Relaxed structures from a DFT study of these cases:
- BCl3 adsorbed on amorphous Si3N4 with 4.3 NH2 and 4.3 NH per nm²
- the reaction N-H* + BCl3 → N-BCl2* + HCl on amorphous Si3N4 with 4.3 NH2 and 4.3 NH per nm²

They can include metastable forms and reference structures, such as a clean host or a free molecule. Learned potentials proposed many of the starting structures, and made any amorphous part.

A slab (BCl3H28N46Si31), relaxed in r2SCAN+rVV10 with the first 39 atoms held:
109
Lattice="10.7284 0 0 0.5929 10.8538 0 0 0 27.5" pbc="T T F"
H 2.188 4.547 6
H 5.754 2.33 6.18
H 10.494 4.26 6.169
H 3.997 7.335 6.398
H 6.981 8.052 6.418
H 3.483 2.948 6.589
H 6.258 10.457 6.727
H 5.228 4.858 6.786
Si 1.007 4.578 6.898
H 1.956 8.568 7.009
H 10.335 1.802 7.178
N 3.734 6.919 7.282
Si 5.192 1.868 7.478
N 3.711 2.662 7.536
N 8.811 6.255 7.483
H 2.967 10.382 7.474
N 5.474 0.144 7.553
H 8.732 0.884 7.606
H 11.187 8.916 7.608
N 0.959 6.191 7.706
Si 7.428 7.49 7.714
N 8.138 0.096 7.828
Si 4.791 5.75 7.882
Si 2.231 7.385 7.867
N 10.335 8.554 8.019
N 1.193 3.546 8.276
Si 10.277 6.88 8.401
N 3.258 10.443 8.433
Si 10.619 2.415 8.501
N 6.178 6.616 8.522
Si 6.696 0.455 8.708
N 6.376 2.136 8.84
Si 2.89 3.427 8.774
Si 9.291 9.658 8.783
Si 8.696 4.95 8.914
N 7.897 8.588 8.904
N 9.094 3.269 8.985
N 3.942 4.813 9.137
N 2.371 7.853 9.543
Si 2.255 0.791 9.621
N 0.534 1.136 9.567
Si 3.487 9.261 9.628
Si 7.494 3.032 9.845
N 9.802 5.945 9.782
N 7.272 4.744 9.887
N 3.077 2.254 9.991
N 4.98 8.631 9.999
Si 6.639 8.922 10.039
Si 6.428 6.204 10.22
N 7.105 10.535 10.342
N 9.653 10.508 10.325
Si 3.934 5.089 10.822
N 3.4 10.548 10.821
Si 10.514 0.297 10.92
Si 1.974 7.052 11.078
N 7.022 7.603 11.113
N 5.012 6.285 11.247
N 2.313 5.341 11.277
Si 10.026 5.746 11.448
N 7.782 2.474 11.468
Si 8.417 10.337 11.516
Si 3.655 2.454 11.614
N 4.656 3.783 11.58
Si 4.715 7.947 11.617
N 11.1 7.079 11.658
N 0.93 9.72 11.704
N 10.523 4.138 11.892
N 3.028 7.987 12.128
N 4.726 1.266 12.239
N 10.49 1.386 12.279
Si 9.42 2.783 12.313
Si 10.605 8.546 12.347
Si 4.362 10.71 12.283
Si 1.459 4.289 12.413
N 8.954 8.86 12.37
Si 6.439 1.772 12.549
H 5.116 3.992 12.464
N 8.709 6.028 12.5
N 2.237 2.727 12.572
Si 7.902 7.513 12.569
N 5.23 9.277 12.608
Si 2.172 9.36 12.822
N 7.343 0.368 12.885
Si 1.275 1.448 13.253
H 8.669 5.4 13.296
N 2.906 10.833 13.334
H 5.795 9.135 13.442
N 6.175 2.88 13.825
H 8.033 10.76 13.778
N 1.483 5.193 13.892
N 0.926 8.482 13.883
N 8.989 3.152 13.952
H 1.216 7.494 13.966
N 7.041 7.676 14.052
H 6.937 3.425 14.203
H 2.406 5.385 14.264
H 6.402 6.936 14.312
H 8.549 2.366 14.421
H 5.445 2.681 14.492
H 9.852 3.301 14.473
H 0.892 4.887 14.654
N 0.873 2.014 14.824
H 7.658 7.86 14.838
B 11.159 8.842 15.309
Cl 10.112 10.394 15.275
H 0.322 1.376 15.39
H 1.692 2.288 15.354
Cl 10.066 7.423 15.873
Cl 1.871 9.048 16.431

A slab (BCl3H28N46Si31), relaxed in r2SCAN+rVV10 with the first 39 atoms held:
109
Lattice="10.7284 0 0 0.5929 10.8538 0 0 0 27.5" pbc="T T F"
H 2.188 4.547 6
H 5.754 2.33 6.18
H 10.494 4.26 6.169
H 3.997 7.335 6.398
H 6.981 8.052 6.418
H 3.483 2.948 6.589
H 6.258 10.457 6.727
H 5.228 4.858 6.786
Si 1.007 4.578 6.898
H 1.956 8.568 7.009
H 10.335 1.802 7.178
N 3.734 6.919 7.282
Si 5.192 1.868 7.478
N 3.711 2.662 7.536
N 8.811 6.255 7.483
H 2.967 10.382 7.474
N 5.474 0.144 7.553
H 8.732 0.884 7.606
H 11.187 8.916 7.608
N 0.959 6.191 7.706
Si 7.428 7.49 7.714
N 8.138 0.096 7.828
Si 4.791 5.75 7.882
Si 2.231 7.385 7.867
N 10.335 8.554 8.019
N 1.193 3.546 8.276
Si 10.277 6.88 8.401
N 3.258 10.443 8.433
Si 10.619 2.415 8.501
N 6.178 6.616 8.522
Si 6.696 0.455 8.708
N 6.376 2.136 8.84
Si 2.89 3.427 8.774
Si 9.291 9.658 8.783
Si 8.696 4.95 8.914
N 7.897 8.588 8.904
N 9.094 3.269 8.985
N 3.942 4.813 9.137
N 2.371 7.853 9.543
Si 2.261 0.794 9.614
N 0.541 1.138 9.556
Si 3.489 9.264 9.634
Si 7.492 3.032 9.842
N 9.811 5.956 9.792
N 7.276 4.745 9.89
N 3.071 2.266 10.001
N 4.983 8.631 10
Si 6.641 8.92 10.044
Si 6.43 6.208 10.216
N 7.103 10.533 10.341
N 9.643 10.527 10.31
Si 3.937 5.096 10.821
N 3.428 10.565 10.805
Si 10.523 0.268 10.891
Si 1.965 7.089 11.104
N 7.042 7.593 11.106
N 5.013 6.294 11.227
N 2.316 5.355 11.306
N 7.78 2.474 11.466
Si 10.03 5.758 11.458
Si 8.424 10.341 11.51
Si 3.671 2.444 11.615
N 4.654 3.788 11.589
Si 4.701 7.949 11.619
N 0.962 9.684 11.607
N 0.389 7.05 11.784
N 10.536 4.131 11.88
N 3.03 8.02 12.119
N 4.742 1.262 12.232
N 10.485 1.368 12.25
Si 9.41 2.761 12.297
Si 1.475 4.225 12.326
Si 4.375 10.705 12.266
Si 10.639 8.588 12.436
N 8.966 8.867 12.364
H 5.033 4.05 12.494
N 8.72 6.027 12.52
Si 6.441 1.779 12.558
N 2.237 2.708 12.588
Si 7.918 7.52 12.561
N 5.258 9.278 12.593
Si 2.142 9.378 12.844
N 7.379 0.391 12.891
Si 1.263 1.401 13.23
H 8.598 5.33 13.25
N 2.937 10.846 13.309
H 5.769 9.124 13.457
H 7.886 10.696 13.734
N 6.176 2.812 13.889
N 8.974 3.201 13.913
H 1.105 5.954 13.874
N 0.864 8.823 13.878
N 1.467 5.007 14.034
H 6.743 3.61 14.122
N 7.078 7.698 14.059
Cl 4.166 5.858 14.296
H 8.306 2.582 14.361
H 5.283 2.82 14.361
H 6.414 6.995 14.358
H 9.812 3.152 14.49
H 0.73 4.528 14.557
H 0.972 8.213 14.678
N 0.691 1.844 14.791
H 7.668 7.943 14.843
H 10.712 1.211 15.145
B 2.65 5.184 15.099
H 1.412 1.965 15.492
Cl 3.101 3.586 15.908
Cl 1.979 6.379 16.353

A slab (BCl3H28N46Si31), relaxed in r2SCAN+rVV10 with the first 39 atoms held:
109
Lattice="10.7284 0 0 0.5929 10.8538 0 0 0 27.5" pbc="T T F"
H 2.188 4.547 6
H 5.754 2.33 6.18
H 10.494 4.26 6.169
H 3.997 7.335 6.398
H 6.981 8.052 6.418
H 3.483 2.948 6.589
H 6.258 10.457 6.727
H 5.228 4.858 6.786
Si 1.007 4.578 6.898
H 1.956 8.568 7.009
H 10.335 1.802 7.178
N 3.734 6.919 7.282
Si 5.192 1.868 7.478
N 3.711 2.662 7.536
N 8.811 6.255 7.483
H 2.967 10.382 7.474
N 5.474 0.144 7.553
H 8.732 0.884 7.606
H 11.187 8.916 7.608
N 0.959 6.191 7.706
Si 7.428 7.49 7.714
N 8.138 0.096 7.828
Si 4.791 5.75 7.882
Si 2.231 7.385 7.867
N 10.335 8.554 8.019
N 1.193 3.546 8.276
Si 10.277 6.88 8.401
N 3.258 10.443 8.433
Si 10.619 2.415 8.501
N 6.178 6.616 8.522
Si 6.696 0.455 8.708
N 6.376 2.136 8.84
Si 2.89 3.427 8.774
Si 9.291 9.658 8.783
Si 8.696 4.95 8.914
N 7.897 8.588 8.904
N 9.094 3.269 8.985
N 3.942 4.813 9.137
N 2.371 7.853 9.543
Si 2.264 0.793 9.616
N 0.543 1.134 9.551
Si 3.487 9.258 9.624
Si 7.497 3.028 9.842
N 9.797 5.983 9.792
N 7.274 4.74 9.888
N 3.091 2.251 9.986
N 4.979 8.628 9.998
Si 6.639 8.917 10.038
Si 6.423 6.197 10.218
N 7.099 10.531 10.34
N 9.645 10.524 10.317
Si 3.919 5.087 10.828
N 3.418 10.549 10.815
Si 10.523 0.286 10.891
Si 1.969 7.045 11.104
N 7.022 7.595 11.105
N 5.005 6.283 11.243
N 2.294 5.33 11.292
Si 10.019 5.741 11.449
N 7.797 2.451 11.458
Si 8.417 10.35 11.507
Si 3.665 2.445 11.612
N 4.646 3.787 11.592
Si 4.713 7.942 11.614
N 0.954 9.678 11.599
N 10.504 4.111 11.779
N 0.392 7.044 11.805
N 3.028 7.988 12.128
N 4.757 1.271 12.234
N 10.501 1.357 12.26
Si 9.444 2.764 12.281
Si 4.401 10.712 12.263
Si 1.42 4.215 12.383
Si 10.612 8.569 12.364
N 8.953 8.862 12.359
N 2.228 2.682 12.545
H 5.11 3.999 12.473
N 8.683 6.006 12.478
Si 6.466 1.783 12.552
Si 7.901 7.506 12.557
N 5.262 9.274 12.589
Si 2.201 9.39 12.752
N 7.386 0.385 12.903
Si 1.298 1.397 13.262
H 8.624 5.385 13.276
N 2.958 10.824 13.309
H 5.739 9.107 13.472
H 7.834 10.664 13.722
N 6.224 2.906 13.816
N 9.088 3.186 13.925
N 0.839 8.922 13.924
N 1.254 4.684 14.018
N 7.039 7.66 14.044
H 7.039 3.375 14.193
H 0.768 5.542 14.249
H 11.213 9.853 14.188
H 9.862 3.714 14.323
H 6.35 6.951 14.267
H 8.892 2.401 14.537
H 5.513 2.714 14.505
H 2.078 4.629 14.6
H 7.653 7.768 14.845
N 0.855 1.546 14.891
H 0.523 2.408 15.29
B 0.962 8.202 15.307
Cl 2.576 7.312 15.434
Cl 10.22 7.031 15.484
H 1.361 0.986 15.56
Cl 0.847 9.473 16.646

A slab (BCl3H28N46Si31), relaxed in r2SCAN+rVV10 with the first 39 atoms held:
109
Lattice="10.7284 0 0 0.5929 10.8538 0 0 0 27.5" pbc="T T F"
H 2.188 4.547 6
H 5.754 2.33 6.18
H 10.494 4.26 6.169
H 3.997 7.335 6.398
H 6.981 8.052 6.418
H 3.483 2.948 6.589
H 6.258 10.457 6.727
H 5.228 4.858 6.786
Si 1.007 4.578 6.898
H 1.956 8.568 7.009
H 10.335 1.802 7.178
N 3.734 6.919 7.282
Si 5.192 1.868 7.478
N 3.711 2.662 7.536
N 8.811 6.255 7.483
H 2.967 10.382 7.474
N 5.474 0.144 7.553
H 8.732 0.884 7.606
H 11.187 8.916 7.608
N 0.959 6.191 7.706
Si 7.428 7.49 7.714
N 8.138 0.096 7.828
Si 4.791 5.75 7.882
Si 2.231 7.385 7.867
N 10.335 8.554 8.019
N 1.193 3.546 8.276
Si 10.277 6.88 8.401
N 3.258 10.443 8.433
Si 10.619 2.415 8.501
N 6.178 6.616 8.522
Si 6.696 0.455 8.708
N 6.376 2.136 8.84
Si 2.89 3.427 8.774
Si 9.291 9.658 8.783
Si 8.696 4.95 8.914
N 7.897 8.588 8.904
N 9.094 3.269 8.985
N 3.942 4.813 9.137
N 2.371 7.853 9.543
Si 2.255 0.792 9.621
N 0.534 1.136 9.566
Si 3.487 9.261 9.628
Si 7.494 3.032 9.845
N 9.801 5.946 9.781
N 7.272 4.744 9.887
N 3.075 2.255 9.994
N 4.98 8.632 9.998
Si 6.639 8.922 10.039
Si 6.427 6.204 10.219
N 7.106 10.535 10.342
N 9.654 10.509 10.324
Si 3.933 5.088 10.822
N 3.401 10.548 10.82
Si 10.516 0.296 10.92
Si 1.977 7.05 11.078
N 7.019 7.604 11.115
N 5.012 6.285 11.247
N 2.313 5.338 11.279
Si 10.025 5.746 11.446
N 7.782 2.474 11.468
Si 8.419 10.337 11.515
Si 3.654 2.455 11.617
N 4.658 3.783 11.581
Si 4.717 7.947 11.616
N 11.102 7.076 11.659
N 0.93 9.719 11.704
N 10.521 4.138 11.889
N 3.03 7.987 12.126
N 4.726 1.267 12.241
N 10.494 1.386 12.278
Si 9.421 2.782 12.313
Si 10.607 8.544 12.347
Si 4.363 10.71 12.282
Si 1.454 4.291 12.417
N 8.956 8.859 12.368
Si 6.44 1.772 12.549
H 5.117 3.993 12.464
N 8.709 6.029 12.499
N 2.24 2.732 12.581
Si 7.903 7.514 12.569
N 5.231 9.278 12.608
Si 2.174 9.36 12.82
N 7.345 0.368 12.885
Si 1.277 1.447 13.257
H 8.661 5.395 13.291
N 2.908 10.833 13.332
H 5.799 9.137 13.44
N 6.178 2.88 13.826
H 8.024 10.754 13.776
N 1.455 5.19 13.899
N 0.931 8.478 13.881
N 8.995 3.151 13.953
H 1.228 7.492 13.959
N 7.043 7.679 14.052
H 6.939 3.427 14.203
H 6.394 6.946 14.31
H 8.543 2.368 14.418
H 2.349 5.287 14.366
H 5.45 2.68 14.494
H 9.863 3.277 14.473
H 0.752 4.983 14.596
N 0.867 1.996 14.83
H 7.662 7.853 14.84
B 11.162 8.83 15.308
Cl 10.107 10.375 15.28
H 0.321 1.35 15.389
H 1.677 2.282 15.366
Cl 10.075 7.399 15.863
Cl 1.87 9.036 16.434

A slab (BCl3H28N46Si31), relaxed in r2SCAN+rVV10 with the first 39 atoms held:
109
Lattice="10.7284 0 0 0.5929 10.8538 0 0 0 27.5" pbc="T T F"
H 2.188 4.547 6
H 5.754 2.33 6.18
H 10.494 4.26 6.169
H 3.997 7.335 6.398
H 6.981 8.052 6.418
H 3.483 2.948 6.589
H 6.258 10.457 6.727
H 5.228 4.858 6.786
Si 1.007 4.578 6.898
H 1.956 8.568 7.009
H 10.335 1.802 7.178
N 3.734 6.919 7.282
Si 5.192 1.868 7.478
N 3.711 2.662 7.536
N 8.811 6.255 7.483
H 2.967 10.382 7.474
N 5.474 0.144 7.553
H 8.732 0.884 7.606
H 11.187 8.916 7.608
N 0.959 6.191 7.706
Si 7.428 7.49 7.714
N 8.138 0.096 7.828
Si 4.791 5.75 7.882
Si 2.231 7.385 7.867
N 10.335 8.554 8.019
N 1.193 3.546 8.276
Si 10.277 6.88 8.401
N 3.258 10.443 8.433
Si 10.619 2.415 8.501
N 6.178 6.616 8.522
Si 6.696 0.455 8.708
N 6.376 2.136 8.84
Si 2.89 3.427 8.774
Si 9.291 9.658 8.783
Si 8.696 4.95 8.914
N 7.897 8.588 8.904
N 9.094 3.269 8.985
N 3.942 4.813 9.137
N 2.371 7.853 9.543
Si 2.263 0.792 9.617
N 0.541 1.142 9.562
Si 3.487 9.257 9.622
Si 7.496 3.029 9.844
N 9.808 5.967 9.796
N 7.27 4.739 9.883
N 3.093 2.249 9.982
N 4.975 8.624 9.999
Si 6.635 8.914 10.036
Si 6.42 6.195 10.218
N 7.09 10.53 10.338
N 9.634 10.532 10.314
Si 3.912 5.093 10.823
N 3.418 10.545 10.814
Si 10.511 0.287 10.888
Si 1.964 7.051 11.094
N 7.019 7.592 11.1
N 2.279 5.34 11.247
N 5.002 6.282 11.245
N 7.792 2.46 11.465
Si 10.031 5.731 11.463
Si 8.404 10.354 11.505
Si 3.658 2.44 11.611
N 4.624 3.792 11.598
Si 4.707 7.939 11.617
N 0.956 9.677 11.571
N 10.536 4.113 11.849
N 0.391 7.051 11.799
N 3.019 7.984 12.139
N 4.753 1.269 12.232
N 10.467 1.341 12.281
Si 9.435 2.78 12.3
Si 10.599 8.576 12.332
N 8.942 8.865 12.34
Si 4.397 10.71 12.262
Si 1.486 4.248 12.406
N 2.213 2.661 12.532
H 5.064 4.017 12.486
N 8.677 5.999 12.467
Si 7.9 7.5 12.548
Si 6.456 1.787 12.556
N 5.256 9.272 12.591
Si 2.19 9.393 12.747
N 7.379 0.389 12.904
Si 1.272 1.401 13.229
H 8.66 5.403 13.288
N 2.946 10.831 13.301
H 5.744 9.108 13.469
H 7.836 10.667 13.725
N 6.195 2.889 13.829
N 9.026 3.209 13.928
N 0.788 8.962 13.891
N 1.731 4.884 13.954
N 7.043 7.66 14.038
H 11.161 9.907 14.084
H 6.933 3.481 14.179
H 1.562 5.846 14.199
H 6.352 6.952 14.261
H 9.833 3.571 14.426
H 8.613 2.477 14.494
H 5.414 2.776 14.454
N 0.809 1.78 14.837
H 1.598 4.279 14.751
H 7.662 7.759 14.836
H 10.649 1.422 15.16
B 0.788 8.327 15.318
Cl 10.231 6.969 15.395
H 1.503 1.531 15.531
Cl 2.471 7.694 15.719
Cl 11.013 9.679 16.507

A slab (BCl3H28N46Si31), relaxed in r2SCAN+rVV10 with the first 39 atoms held:
109
Lattice="10.7284 0 0 0.5929 10.8538 0 0 0 27.5" pbc="T T F"
H 2.188 4.547 6
H 5.754 2.33 6.18
H 10.494 4.26 6.169
H 3.997 7.335 6.398
H 6.981 8.052 6.418
H 3.483 2.948 6.589
H 6.258 10.457 6.727
H 5.228 4.858 6.786
Si 1.007 4.578 6.898
H 1.956 8.568 7.009
H 10.335 1.802 7.178
N 3.734 6.919 7.282
Si 5.192 1.868 7.478
N 3.711 2.662 7.536
N 8.811 6.255 7.483
H 2.967 10.382 7.474
N 5.474 0.144 7.553
H 8.732 0.884 7.606
H 11.187 8.916 7.608
N 0.959 6.191 7.706
Si 7.428 7.49 7.714
N 8.138 0.096 7.828
Si 4.791 5.75 7.882
Si 2.231 7.385 7.867
N 10.335 8.554 8.019
N 1.193 3.546 8.276
Si 10.277 6.88 8.401
N 3.258 10.443 8.433
Si 10.619 2.415 8.501
N 6.178 6.616 8.522
Si 6.696 0.455 8.708
N 6.376 2.136 8.84
Si 2.89 3.427 8.774
Si 9.291 9.658 8.783
Si 8.696 4.95 8.914
N 7.897 8.588 8.904
N 9.094 3.269 8.985
N 3.942 4.813 9.137
N 2.371 7.853 9.543
Si 2.261 0.794 9.615
N 0.541 1.139 9.556
Si 3.489 9.264 9.634
Si 7.492 3.033 9.842
N 9.81 5.956 9.792
N 7.276 4.745 9.891
N 3.071 2.266 10.001
N 4.983 8.63 10
Si 6.64 8.92 10.044
Si 6.43 6.208 10.216
N 7.103 10.533 10.342
N 9.643 10.527 10.31
Si 3.937 5.096 10.821
N 3.428 10.565 10.805
Si 10.524 0.268 10.891
Si 1.965 7.089 11.104
N 7.041 7.594 11.106
N 5.013 6.294 11.227
N 2.316 5.355 11.307
N 7.78 2.474 11.466
Si 10.029 5.758 11.458
Si 8.424 10.341 11.509
Si 3.671 2.444 11.616
N 4.654 3.788 11.59
Si 4.701 7.949 11.619
N 0.963 9.683 11.607
N 0.389 7.05 11.785
N 10.536 4.131 11.881
N 3.03 8.02 12.119
N 4.741 1.262 12.233
N 10.485 1.368 12.25
Si 9.41 2.761 12.297
Si 1.475 4.225 12.326
Si 4.375 10.705 12.267
Si 10.639 8.588 12.436
N 8.966 8.867 12.364
H 5.033 4.051 12.494
N 8.719 6.026 12.52
Si 6.44 1.779 12.558
N 2.237 2.708 12.588
Si 7.919 7.521 12.561
N 5.257 9.278 12.593
Si 2.142 9.378 12.844
N 7.379 0.391 12.891
Si 1.263 1.401 13.23
H 8.599 5.332 13.252
N 2.937 10.846 13.309
H 5.77 9.123 13.456
H 7.886 10.696 13.734
N 6.175 2.812 13.889
N 8.975 3.2 13.914
H 1.114 5.961 13.868
N 0.863 8.823 13.878
N 1.469 5.011 14.032
H 6.745 3.607 14.126
N 7.081 7.701 14.059
Cl 4.167 5.861 14.297
H 8.309 2.58 14.362
H 5.282 2.82 14.361
H 6.421 6.996 14.365
H 9.814 3.149 14.49
H 0.727 4.54 14.556
H 0.971 8.215 14.679
N 0.691 1.844 14.791
H 7.67 7.958 14.84
H 10.713 1.209 15.146
B 2.651 5.185 15.098
H 1.411 1.965 15.492
Cl 3.102 3.586 15.905
Cl 1.979 6.378 16.354

A slab (H28N46Si31), relaxed in r2SCAN+rVV10 with the first 39 atoms held:
105
Lattice="10.7284 0 0 0.5929 10.8538 0 0 0 27.5" pbc="T T F"
H 2.188 4.547 6
H 5.754 2.33 6.18
H 10.494 4.26 6.169
H 3.997 7.335 6.398
H 6.981 8.052 6.418
H 3.483 2.948 6.589
H 6.258 10.457 6.727
H 5.228 4.858 6.786
Si 1.007 4.578 6.898
H 1.956 8.568 7.009
H 10.335 1.802 7.178
N 3.734 6.919 7.282
Si 5.192 1.868 7.478
N 3.711 2.662 7.536
N 8.811 6.255 7.483
H 2.967 10.382 7.474
N 5.474 0.144 7.553
H 8.732 0.884 7.606
H 11.187 8.916 7.608
N 0.959 6.191 7.706
Si 7.428 7.49 7.714
N 8.138 0.096 7.828
Si 4.791 5.75 7.882
Si 2.231 7.385 7.867
N 10.335 8.554 8.019
N 1.193 3.546 8.276
Si 10.277 6.88 8.401
N 3.258 10.443 8.433
Si 10.619 2.415 8.501
N 6.178 6.616 8.522
Si 6.696 0.455 8.708
N 6.376 2.136 8.84
Si 2.89 3.427 8.774
Si 9.291 9.658 8.783
Si 8.696 4.95 8.914
N 7.897 8.588 8.904
N 9.094 3.269 8.985
N 3.942 4.813 9.137
N 2.371 7.853 9.543
Si 2.261 0.795 9.617
N 0.538 1.134 9.558
Si 3.486 9.26 9.627
Si 7.498 3.029 9.837
N 9.798 5.967 9.785
N 7.274 4.739 9.891
N 3.066 2.266 10.008
N 4.98 8.624 9.998
Si 6.639 8.916 10.039
Si 6.424 6.198 10.215
N 7.101 10.53 10.345
N 9.645 10.518 10.316
Si 3.917 5.095 10.823
N 3.43 10.558 10.805
Si 10.525 0.267 10.897
Si 1.964 7.064 11.101
N 7.037 7.588 11.096
N 5.013 6.282 11.247
N 2.292 5.341 11.269
Si 10.036 5.744 11.443
N 7.791 2.458 11.457
Si 8.424 10.338 11.51
Si 3.646 2.451 11.635
N 4.627 3.793 11.603
Si 4.702 7.942 11.613
N 0.966 9.681 11.61
N 10.527 4.112 11.8
N 11.111 7.051 11.762
N 3.035 7.988 12.145
N 4.742 1.272 12.245
N 10.484 1.357 12.265
Si 9.441 2.777 12.273
Si 4.383 10.704 12.258
Si 1.444 4.258 12.396
Si 10.637 8.575 12.422
N 8.958 8.862 12.375
Si 6.454 1.777 12.538
H 5.102 4.013 12.473
N 8.725 6.019 12.506
Si 7.92 7.505 12.539
N 2.223 2.703 12.616
N 5.269 9.276 12.582
Si 2.148 9.366 12.837
N 7.386 0.39 12.9
Si 1.264 1.387 13.242
H 8.603 5.331 13.241
N 2.953 10.827 13.311
H 5.76 9.114 13.454
H 7.842 10.666 13.717
N 6.211 2.893 13.815
N 9.045 3.229 13.907
N 0.861 8.813 13.875
N 1.387 4.952 13.977
H 1.359 5.961 14.021
N 7.035 7.626 14.033
H 6.987 3.429 14.176
H 6.402 6.86 14.238
H 9.888 3.565 14.369
H 8.691 2.46 14.465
H 5.467 2.732 14.474
H 0.953 8.154 14.633
H 2.043 4.586 14.65
H 7.629 7.766 14.841
N 0.75 1.728 14.851
H 10.681 1.172 15.135
H 1.481 1.589 15.537

A slab (BCl2H27N46Si31), relaxed in r2SCAN+rVV10 with the first 39 atoms held:
107
Lattice="10.7284 0 0 0.5929 10.8538 0 0 0 27.5" pbc="T T F"
H 2.188 4.547 6
H 5.754 2.33 6.18
H 10.494 4.261 6.169
H 3.997 7.335 6.398
H 6.981 8.052 6.417
H 3.483 2.948 6.589
H 6.258 10.457 6.727
H 5.228 4.859 6.786
Si 1.007 4.577 6.898
H 1.956 8.568 7.009
H 10.335 1.802 7.178
N 3.734 6.919 7.282
Si 5.192 1.868 7.478
N 3.711 2.662 7.536
N 8.811 6.255 7.483
H 2.967 10.382 7.474
N 5.474 0.144 7.553
H 8.732 0.884 7.605
H 11.187 8.916 7.608
N 0.959 6.191 7.706
Si 7.428 7.49 7.714
N 8.138 0.096 7.828
Si 4.791 5.75 7.882
Si 2.231 7.385 7.867
N 10.335 8.554 8.019
N 1.193 3.546 8.275
Si 10.277 6.88 8.401
N 3.258 10.443 8.433
Si 10.619 2.415 8.501
N 6.178 6.616 8.522
Si 6.697 0.455 8.707
N 6.376 2.136 8.839
Si 2.889 3.427 8.774
Si 9.291 9.658 8.783
Si 8.696 4.95 8.914
N 7.897 8.588 8.904
N 9.094 3.269 8.985
N 3.942 4.813 9.137
N 2.371 7.853 9.543
Si 2.263 0.796 9.616
N 0.541 1.138 9.557
Si 3.485 9.262 9.631
Si 7.498 3.028 9.843
N 9.808 5.954 9.78
N 7.283 4.747 9.911
N 3.078 2.262 9.997
N 4.98 8.625 9.996
Si 6.638 8.92 10.04
Si 6.419 6.205 10.211
N 7.107 10.531 10.344
N 9.652 10.52 10.317
Si 3.924 5.091 10.825
N 3.431 10.562 10.806
Si 10.536 0.269 10.902
Si 1.961 7.074 11.108
N 7.032 7.589 11.1
N 5.012 6.284 11.246
N 2.303 5.344 11.299
Si 10.033 5.759 11.441
N 7.793 2.467 11.466
Si 8.432 10.337 11.509
Si 3.653 2.451 11.622
N 4.653 3.784 11.583
Si 4.699 7.946 11.613
N 0.973 9.684 11.614
N 11.097 7.066 11.74
N 10.502 4.121 11.823
N 3.035 7.994 12.143
N 4.743 1.272 12.239
N 10.505 1.358 12.268
Si 9.458 2.745 12.288
Si 4.381 10.707 12.263
Si 1.432 4.244 12.361
Si 10.647 8.582 12.43
N 8.966 8.862 12.377
Si 6.456 1.769 12.55
H 5.064 4.025 12.479
Si 7.911 7.532 12.547
N 2.217 2.715 12.579
N 8.763 6.051 12.563
N 5.269 9.279 12.578
H 8.189 5.256 12.814
N 7.395 0.386 12.897
Si 2.147 9.366 12.85
Si 1.294 1.389 13.285
N 2.959 10.823 13.321
H 5.761 9.134 13.454
H 7.878 10.673 13.726
N 6.179 2.831 13.863
N 0.868 8.799 13.876
N 9.165 3.058 13.961
N 1.284 5.008 13.951
N 6.997 7.636 14.02
H 0.323 5.212 14.199
H 6.224 6.995 14.157
H 6.903 3.34 14.335
H 9.04 3.994 14.313
H 5.332 2.743 14.4
H 8.692 2.365 14.522
H 0.971 8.12 14.617
Cl 3.953 5.264 14.658
N 0.944 1.652 14.925
B 2.202 5.448 14.885
H 7.564 7.634 14.858
H 0.136 2.192 15.185
H 1.132 0.888 15.554
Cl 1.67 6.251 16.381
